Relaxed structures: Fm-3m Na2Te(110) on I-42d CuGaS2(110)

2 cells of Na2Te(110) on 2 of CuGaS2(110), with [001] along [1-10]; the film is strained by +3.9% and +2.4% in the plane and −2.0% along its normal. The learned potential PET-MAD placed the film on the substrate, for up to three pairs of terminations. DFT then relaxed up to 6 Å on each side of the interface, with the rest of the substrate held and the rest of the film rigid, and the same atoms of each slab alone.

The interface (24 Cu, 24 Ga, 32 Na, 48 S and 16 Te atoms), relaxed in r2SCAN+rVV10:
144
Lattice="4.3727 6.0972 0 -8.5019 6.0972 0 0 0 56" pbc="T T F"
S -3.189 2.337 7.543
S -5.254 8.434 7.543
S -7.486 5.406 7.868
S -1.048 5.406 7.868
Cu -1.369 3.237 8.397
Ga -5.573 6.471 8.388
Ga 0.864 6.471 8.388
Cu -3.434 9.334 8.397
Cu -6.149 8.968 9.565
Cu 0.289 8.968 9.565
S -4.242 5.25 9.743
S 2.195 5.25 9.743
Ga -2.126 6.092 9.74
Ga 4.312 6.092 9.74
S 0.088 2.283 9.775
S -1.976 8.38 9.775
S -3.174 2.287 11.609
Ga -1.013 3.061 11.619
S -7.455 5.346 11.627
S -1.018 5.346 11.627
Cu -5.294 6.093 11.604
Cu 1.143 6.093 11.604
S -5.239 8.384 11.609
Ga -3.078 9.158 11.619
Cu 0 0 13.495
S 0.029 2.285 13.497
Ga -4.251 3.049 13.495
Ga 2.186 3.049 13.495
S -4.22 5.337 13.493
S 2.218 5.337 13.493
Cu -2.065 6.097 13.495
S -2.035 8.382 13.497
S -3.187 2.288 15.373
Cu -1.032 3.049 15.371
S -1.003 5.334 15.369
Ga -5.283 6.097 15.371
Ga 1.154 6.097 15.371
S -5.252 8.385 15.373
Cu -3.097 9.146 15.371
S -3.067 11.431 15.369
Ga 0 0 17.247
S 0.031 2.288 17.245
Cu -4.251 3.049 17.247
Cu 2.186 3.049 17.247
S -4.221 5.334 17.249
S 2.216 5.334 17.249
Ga -2.065 6.097 17.247
S -2.033 8.385 17.245
Ga -1.032 3.049 19.123
S -7.438 5.337 19.124
S -1.001 5.337 19.124
Cu -5.283 6.097 19.123
Cu 1.154 6.097 19.123
S -5.254 8.382 19.121
S 1.183 8.382 19.121
Ga -3.097 9.146 19.123
Cu 0 0 20.998
S 0.029 2.285 21
Ga -4.251 3.049 20.998
Ga 2.186 3.049 20.998
S -4.22 5.337 20.997
S 2.218 5.337 20.997
Cu -2.065 6.097 20.998
S -2.035 8.382 21
S -3.187 2.288 22.876
Cu -1.032 3.049 22.874
S -1.003 5.334 22.872
Ga -5.283 6.097 22.874
Ga 1.154 6.097 22.874
S -5.252 8.385 22.876
Cu -3.097 9.146 22.874
S -3.067 11.431 22.872
S 0.013 2.272 24.742
S -4.209 5.316 24.739
S 2.232 5.333 24.746
Ga -2.067 6.112 24.732
S -2.015 8.398 24.733
Cu 2.164 3.043 24.761
Ga -8.475 6.081 24.778
Cu 0.148 9.125 24.795
Ga -1.126 3.005 26.597
S -0.967 5.293 26.569
S -5.178 8.309 26.555
Ga -3.048 9.182 26.622
S -7.423 5.356 26.69
Cu -5.235 6.013 26.651
Cu 1.2 6.018 26.689
S 1.127 8.328 26.712
Ga 1.958 3.41 27.832
Cu -2.39 6.195 27.989
S 0.088 2.317 28.41
S -2.046 8.35 28.482
Ga -4.267 3.134 28.601
S -4.306 5.367 28.601
S 2.246 5.404 28.592
Cu -8.46 6.108 28.639
Na -0.465 2.545 31.067
Te 0.757 8.621 31.118
Na -2.579 8.865 31.084
Na -4.814 5.616 31.189
Te -7.864 5.698 31.21
Na 1.868 5.709 31.2
Na -2.545 4.208 33.574
Te 0.621 4.152 33.576
Na -0.461 7.133 33.589
Te -3.601 7.211 33.574
Na -6.803 7.262 33.605
Na -4.656 10.232 33.596
Na -0.468 2.614 36.083
Na -4.719 5.662 36.083
Na 1.743 5.701 36.082
Te 0.697 8.731 36.083
Na -2.508 8.75 36.082
Te -3.554 11.78 36.083
Na -2.569 4.177 38.586
Te 0.636 4.158 38.587
Na -6.82 7.226 38.586
Te -3.615 7.207 38.587
Na -0.408 7.186 38.587
Na -4.658 10.235 38.587
Na -0.468 2.614 41.091
Na -4.719 5.662 41.091
Na 1.743 5.701 41.089
Te 0.697 8.731 41.09
Na -2.508 8.75 41.089
Te -3.554 11.78 41.09
Na -2.569 4.177 43.593
Te 0.636 4.158 43.594
Na -6.82 7.226 43.593
Te -3.615 7.207 43.594
Na -0.408 7.186 43.594
Na -4.658 10.235 43.594
Na -0.466 2.616 46.068
Te -7.927 5.684 46.149
Na -4.716 5.664 46.068
Na 1.737 5.697 46.069
Na -2.514 8.745 46.069
Te 0.697 8.733 46.149
Na -2.443 4.351 48.44
Na -0.536 7.007 48.441
Na -6.694 7.399 48.44
Na -4.787 10.056 48.441
Te 0.638 4.156 48.495
Te -3.612 7.204 48.495

The strained slab of Fm-3m Na2Te(110) alone (32 Na and 16 Te atoms), relaxed in r2SCAN+rVV10:
48
Lattice="4.3727 6.0972 0 -8.5019 6.0972 0 0 0 30.72" pbc="T T F"
Te -3.661 2.628 6.706
Te -3.545 11.771 6.706
Na -0.591 2.425 6.75
Na -4.847 5.473 6.77
Na 1.88 5.873 6.768
Na -2.375 8.918 6.755
Te 0.642 4.151 9.049
Na -2.55 4.176 9.124
Na -6.816 7.223 9.125
Te -3.606 7.205 9.052
Na -0.398 7.182 9.126
Na -4.653 10.22 9.128
Na -0.465 2.609 11.603
Na -4.716 5.658 11.603
Na 1.746 5.697 11.601
Na -2.505 8.745 11.601
Te 0.701 8.727 11.602
Te -3.55 11.775 11.602
Na -2.566 4.173 14.105
Te 0.64 4.154 14.106
Na -6.816 7.221 14.105
Te -3.611 7.202 14.106
Na -0.404 7.182 14.106
Na -4.655 10.231 14.106
Na -0.465 2.609 16.61
Na -4.716 5.658 16.61
Na 1.746 5.697 16.609
Na -2.505 8.745 16.609
Te 0.701 8.727 16.61
Te -3.55 11.775 16.61
Na -2.566 4.173 19.113
Te 0.64 4.154 19.114
Na -6.816 7.221 19.113
Te -3.611 7.202 19.114
Na -0.404 7.182 19.114
Na -4.655 10.231 19.114
Na -0.462 2.611 21.587
Na -4.713 5.66 21.587
Na 1.741 5.692 21.589
Na -2.51 8.741 21.589
Te 0.7 8.728 21.669
Te -3.551 11.777 21.669
Te 0.642 4.151 24.014
Na -2.439 4.346 23.959
Na -0.533 7.002 23.961
Te -3.609 7.2 24.014
Na -6.69 7.395 23.959
Na -4.784 10.051 23.961
